Relaxed structures: Fm-3m CaF2(110) on Cmcm CaPtO3(110)

2 cells of CaF2(110) on 1 of CaPtO3(110), with [001] along [1-10]; the film is strained by −4.1% and −4.8% in the plane and +4.0% along its normal. The learned potential PET-MAD placed the film on the substrate, for up to three pairs of terminations. DFT then relaxed up to 6 Å on each side of the interface, with the rest of the substrate held and the rest of the film rigid, and the same atoms of each slab alone.

The interface (36 Ca, 40 F, 48 O and 16 Pt atoms), relaxed in r2SCAN+rVV10:
140
Lattice="5.169 0 0 0 7.3569 0 0 0 57.6" pbc="T T F"
O 3.294 3.848 7.095
O 3.296 7.208 7.095
Ca 4.43 1.849 7.517
O 1.185 5.524 7.811
Pt 1.821 3.723 8.272
Pt 1.823 7.325 8.271
Ca 4.245 5.526 8.54
O 2.482 1.846 8.568
O 5.115 0.323 9.313
O 5.117 3.361 9.312
O 2.249 3.976 10.194
O 2.246 7.058 10.193
Ca 3.471 1.84 10.555
O 4.982 5.518 10.866
Pt 0.562 3.679 11.229
Pt 0.561 7.355 11.229
O 1.331 1.838 11.504
Ca 2.967 5.518 11.925
O 4.042 0.347 12.344
O 4.042 3.331 12.344
O 1.294 4.026 13.117
O 1.294 7.009 13.117
Ca 2.44 1.839 13.482
O 3.996 5.518 13.979
Pt 4.775 0 14.227
Pt 4.775 3.679 14.227
O 0.385 1.839 14.476
Ca 1.94 5.518 14.972
O 3.087 0.347 15.338
O 3.087 3.331 15.338
O 0.339 4.026 16.11
O 0.339 7.009 16.11
Ca 1.485 1.839 16.476
O 3.041 5.518 16.972
Pt 3.82 0 17.221
Pt 3.82 3.679 17.221
O 4.599 1.839 17.469
Ca 0.986 5.518 17.965
O 2.132 0.347 18.331
O 2.132 3.331 18.331
O 4.553 4.026 19.104
O 4.553 7.009 19.104
Ca 0.53 1.839 19.469
O 2.086 5.518 19.965
Pt 2.865 0 20.214
Pt 2.865 3.679 20.214
O 3.644 1.839 20.463
Ca 0.03 5.518 20.959
O 1.177 0.347 21.325
O 1.177 3.331 21.325
O 3.598 4.026 22.097
O 3.598 7.009 22.097
Ca 4.744 1.839 22.463
O 1.131 5.518 22.959
Pt 1.91 0 23.207
Pt 1.91 3.679 23.207
O 2.689 1.839 23.456
Ca 4.245 5.518 23.952
O 0.222 0.347 24.318
O 0.222 3.331 24.318
O 2.64 4.013 25.09
O 2.64 7.022 25.09
Ca 3.724 1.839 25.489
O 0.16 5.518 25.942
Pt 0.954 0.001 26.191
Pt 0.954 3.678 26.191
O 1.716 1.84 26.549
Ca 3.185 5.518 26.942
O 4.452 0.308 27.241
O 4.452 3.372 27.241
O 1.623 4.009 28.09
O 1.623 7.028 28.09
Ca 2.55 1.841 28.829
O 4.25 5.519 28.882
Pt 4.986 0.009 29.109
Pt 4.986 3.672 29.109
O 0.459 1.84 29.56
Ca 2.312 5.521 30.168
O 3.492 0.2 30.286
O 3.493 3.484 30.287
F 0.458 5.526 31.634
F 3.016 5.525 32.45
Ca 4.357 0.073 32.47
Ca 4.357 3.622 32.472
F 0.504 1.848 32.555
F 3.071 1.847 32.612
Ca 1.804 1.847 34.404
F 0.525 3.816 34.374
F 0.524 7.236 34.373
F 3.18 0.01 34.513
F 3.18 3.685 34.514
Ca 1.929 5.526 34.524
Ca 4.458 0.013 36.449
F 0.603 1.848 36.4
Ca 4.458 3.682 36.449
F 3.123 1.848 36.468
F 0.627 5.526 36.469
F 3.151 5.526 36.477
F 0.552 0.009 38.439
F 3.204 0.009 38.439
Ca 1.878 1.849 38.439
F 0.552 3.687 38.439
F 3.204 3.688 38.439
Ca 1.878 5.527 38.439
Ca 4.463 0.009 40.434
F 0.619 1.848 40.434
F 3.137 1.848 40.434
Ca 4.463 3.688 40.434
F 0.619 5.527 40.434
F 3.137 5.526 40.434
F 0.552 0.009 42.429
F 3.204 0.009 42.429
Ca 1.878 1.849 42.429
F 0.552 3.687 42.429
F 3.204 3.688 42.429
Ca 1.878 5.527 42.429
Ca 4.463 0.009 44.424
F 0.619 1.848 44.424
F 3.137 1.848 44.424
Ca 4.463 3.688 44.424
F 0.619 5.527 44.424
F 3.137 5.526 44.424
F 0.549 0.008 46.427
F 3.209 0.008 46.426
Ca 1.879 1.847 46.401
F 0.549 3.686 46.427
F 3.209 3.686 46.426
Ca 1.879 5.526 46.401
F 0.615 1.845 48.394
F 3.139 1.846 48.392
F 0.615 5.524 48.394
F 3.139 5.524 48.392
Ca 4.462 0.007 48.483
Ca 4.462 3.685 48.483
Ca 1.878 1.845 50.258
Ca 1.878 5.523 50.258
F 0.596 0.005 50.442
F 3.163 0.006 50.437
F 0.596 3.683 50.442
F 3.163 3.684 50.437

The strained slab of Fm-3m CaF2(110) alone (20 Ca and 40 F atoms), relaxed in r2SCAN+rVV10:
60
Lattice="5.169 0 0 0 7.3569 0 0 0 32" pbc="T T F"
F 0.58 1.851 7.018
F 3.181 1.851 7.016
F 0.581 5.529 7.016
F 3.179 5.529 7.016
Ca 4.464 0.011 7.179
Ca 4.464 3.69 7.179
F 0.558 0.011 9.05
F 3.201 0.012 9.049
Ca 1.879 1.851 8.963
F 0.558 3.69 9.05
F 3.201 3.69 9.049
Ca 1.88 5.529 8.963
Ca 4.464 0.012 11.039
F 0.622 1.851 11.012
F 3.137 1.851 11.012
Ca 4.464 3.691 11.039
F 0.622 5.53 11.012
F 3.137 5.53 11.011
F 0.553 0.013 13.009
F 3.204 0.013 13.009
Ca 1.879 1.853 13.009
F 0.553 3.691 13.009
F 3.204 3.692 13.009
Ca 1.879 5.531 13.009
Ca 4.463 0.013 15.004
F 0.62 1.852 15.004
F 3.138 1.852 15.004
Ca 4.463 3.692 15.004
F 0.62 5.531 15.004
F 3.138 5.53 15.004
F 0.553 0.013 16.999
F 3.204 0.013 16.999
Ca 1.879 1.853 16.999
F 0.553 3.691 16.999
F 3.204 3.692 16.999
Ca 1.879 5.531 16.999
Ca 4.463 0.013 18.994
F 0.62 1.852 18.994
F 3.138 1.852 18.994
Ca 4.463 3.692 18.994
F 0.62 5.531 18.994
F 3.138 5.53 18.994
F 0.55 0.011 20.997
F 3.21 0.011 20.996
Ca 1.88 1.851 20.971
F 0.55 3.69 20.997
F 3.21 3.69 20.996
Ca 1.88 5.529 20.971
F 0.616 1.849 22.964
F 3.14 1.85 22.961
F 0.616 5.528 22.964
F 3.14 5.528 22.961
Ca 4.463 0.011 23.053
Ca 4.463 3.689 23.053
Ca 1.879 1.849 24.828
Ca 1.879 5.527 24.828
F 0.596 0.009 25.012
F 3.163 0.01 25.006
F 0.596 3.688 25.012
F 3.163 3.688 25.006

The interface (36 Ca, 40 F, 48 O and 16 Pt atoms), relaxed in r2SCAN+rVV10:
140
Lattice="5.169 0 0 0 7.3569 0 0 0 57.6" pbc="T T F"
O 0.733 0.928 6.739
O 3.147 4.321 7.296
Ca 4.322 2.398 7.408
O 0.853 5.71 7.994
Pt 1.425 0.264 8.359
Pt 1.645 3.95 8.424
O 2.377 2.01 8.532
Ca 4.006 5.598 9.014
O 5.011 3.416 9.487
O 5.018 0.347 9.565
O 2.223 3.99 10.328
O 2.263 7.033 10.258
Ca 3.392 1.832 10.596
O 4.973 5.515 11.124
Pt 0.545 3.674 11.396
Pt 0.584 7.351 11.406
O 1.341 1.837 11.633
Ca 2.92 5.553 12.106
O 4.042 0.347 12.499
O 4.042 3.331 12.499
O 1.294 4.026 13.271
O 1.294 7.009 13.271
Ca 2.44 1.839 13.637
O 3.996 5.518 14.133
Pt 4.775 0 14.382
Pt 4.775 3.679 14.382
O 0.385 1.839 14.63
Ca 1.94 5.518 15.127
O 3.087 0.347 15.492
O 3.087 3.331 15.492
O 0.339 4.026 16.265
O 0.339 7.009 16.265
Ca 1.485 1.839 16.631
O 3.041 5.518 17.127
Pt 3.82 0 17.375
Pt 3.82 3.679 17.375
O 4.599 1.839 17.624
Ca 0.986 5.518 18.12
O 2.132 0.347 18.486
O 2.132 3.331 18.486
O 4.553 4.026 19.258
O 4.553 7.009 19.258
Ca 0.53 1.839 19.624
O 2.086 5.518 20.12
Pt 2.865 0 20.369
Pt 2.865 3.679 20.369
O 3.644 1.839 20.617
Ca 0.03 5.518 21.113
O 1.177 0.347 21.479
O 1.177 3.331 21.479
O 3.598 4.026 22.252
O 3.598 7.009 22.252
Ca 4.744 1.839 22.617
O 1.131 5.518 23.114
Pt 1.91 0 23.362
Pt 1.91 3.679 23.362
O 2.689 1.839 23.611
Ca 4.245 5.518 24.107
O 0.222 0.347 24.473
O 0.222 3.331 24.473
O 2.658 4.022 25.243
O 2.635 7.01 25.235
Ca 3.78 1.806 25.619
O 0.17 5.522 26.129
Pt 0.948 0.014 26.331
Pt 0.989 3.683 26.339
O 1.744 1.845 26.618
Ca 3.299 5.504 27.232
O 4.509 3.351 27.435
O 4.448 0.347 27.49
O 1.724 7.055 28.131
O 1.744 3.965 28.22
Ca 2.804 1.764 28.701
O 4.41 5.348 29.235
Pt 0.042 3.436 29.295
Pt 0.181 7.096 29.333
O 0.808 1.662 29.749
O 3.75 2.908 30.449
Ca 2.686 4.87 30.863
O 1.046 6.403 30.86
Ca 4.974 2.373 32.503
F 1.283 4.113 32.453
F 3.812 0.416 32.607
F 3.849 4.575 32.749
Ca 0.221 6.239 32.966
F 1.229 0.847 33.112
F 4.15 2.488 34.613
Ca 2.742 0.7 34.761
F 1.51 6.098 34.788
Ca 2.842 4.33 34.867
F 4.129 6.226 34.893
F 1.532 2.605 34.971
F 1.545 0.639 36.801
F 4.055 0.725 36.795
Ca 0.253 2.512 36.806
F 4.08 4.318 36.79
Ca 0.209 6.205 36.832
F 1.556 4.403 36.868
Ca 2.813 0.683 38.804
F 1.487 2.522 38.803
F 4.139 2.522 38.803
Ca 2.813 4.362 38.804
F 1.487 6.2 38.803
F 4.139 6.201 38.803
F 1.554 0.683 40.798
F 4.072 0.683 40.798
Ca 0.229 2.523 40.799
F 1.554 4.362 40.798
F 4.072 4.361 40.798
Ca 0.229 6.201 40.799
Ca 2.813 0.683 42.794
F 1.487 2.522 42.794
F 4.139 2.522 42.793
Ca 2.813 4.362 42.794
F 1.487 6.2 42.794
F 4.139 6.201 42.793
F 1.554 0.683 44.788
F 4.072 0.683 44.788
Ca 0.229 2.523 44.789
F 1.554 4.362 44.788
F 4.072 4.361 44.788
Ca 0.229 6.201 44.789
Ca 2.814 0.682 46.765
F 1.485 2.521 46.792
F 4.144 2.521 46.791
Ca 2.814 4.36 46.765
F 1.485 6.199 46.792
F 4.144 6.199 46.791
F 1.55 0.68 48.759
F 4.074 0.681 48.756
Ca 0.228 2.52 48.848
F 1.55 4.359 48.759
F 4.074 4.359 48.756
Ca 0.228 6.198 48.848
Ca 2.814 0.68 50.623
Ca 2.814 4.358 50.623
F 1.531 2.518 50.806
F 4.098 2.519 50.801
F 1.531 6.197 50.806
F 4.098 6.198 50.801
